Relaxed point defects in Cs2Sr3Cl8 (C2/m)

Each is one defect in a periodic cell, named by the atoms that it adds and removes. Nearby atoms may have rearranged, and its site needn't be the most stable one. Unless it was free, the lattice is the bulk crystal's, which may come from another functional.

One interstitial O atom (Cl40Cs10OSr15), relaxed in r2SCAN+rVV10 with the lattice free:
66
Lattice="0 -8.7654 -0.0001 10.5787 21.9137 -7.012 8.878 -0.0003 21.2225" pbc="T T T"
Cl 11.123 13.16 -4.154
Cl 11.194 17.542 -3.714
Sr 9.304 10.896 -3.503
Sr 9.304 15.423 -3.503
Cl 7.36 8.777 -3.33
Cl 7.528 13.16 -2.79
Cs 12.956 13.16 -1.131
Cs 4.922 0.011 -0.879
Cl 2.034 -1.901 -0.816
Cl 2.034 1.924 -0.816
Cl 10.07 11.187 -0.746
Cl 10.07 15.132 -0.746
Sr 8.179 13.16 0.076
Cl 6.209 2.499 0.872
Cl 6.209 6.289 0.872
Cs 3.27 4.394 1.171
Cs 11.388 17.542 1.245
Cl 8.722 4.394 2.957
Cl 8.791 8.777 3.422
Sr 6.904 2.137 3.625
Sr 6.904 6.651 3.625
Sr 14.954 15.272 3.629
Sr 14.954 19.812 3.629
Cl 4.995 0.011 3.706
Cl 13.048 13.159 3.812
Cl 5.079 4.394 4.256
Cl 13.157 17.542 4.294
Cs 10.474 4.394 6.03
Cl 7.578 2.439 6.392
Cl 7.578 6.349 6.392
Cl 15.681 15.583 6.386
Cl 15.681 19.501 6.386
Sr 5.624 -4.371 7.126
Sr 13.752 8.777 7.16
Cl 3.676 -6.328 7.867
Cl 3.676 -2.414 7.867
Cl 11.81 6.833 7.94
Cl 11.81 10.721 7.94
Cs 8.937 8.777 8.352
Cl 6.174 -4.371 9.981
Cl 14.336 8.777 10.016
Cl 6.272 0.011 10.437
Cl 14.436 13.159 10.501
Sr 12.532 6.513 10.705
Sr 12.532 11.04 10.705
Cl 10.63 4.394 10.854
Cl 10.743 8.777 11.385
Cs 7.991 -4.372 12.989
Cs 16.198 8.777 12.985
Cl 13.284 6.837 13.454
Cl 13.284 10.716 13.454
Sr 11.336 0.011 14.277
Cl 9.354 -1.957 14.893
Cl 9.354 1.979 14.893
Cl 17.553 11.202 14.943
Cl 17.553 15.117 14.943
Cs 6.487 0.011 15.336
Cs 14.679 13.159 15.305
O 11.304 0.011 16.827
Cl 12.999 8.777 16.963
Cl 12.06 4.394 17.423
Sr 10.195 -2.202 17.627
Sr 10.195 2.224 17.627
Cl 8.337 -4.372 17.942
Cl 8.328 0.011 18.343
Sr 8.922 0.011 21.19
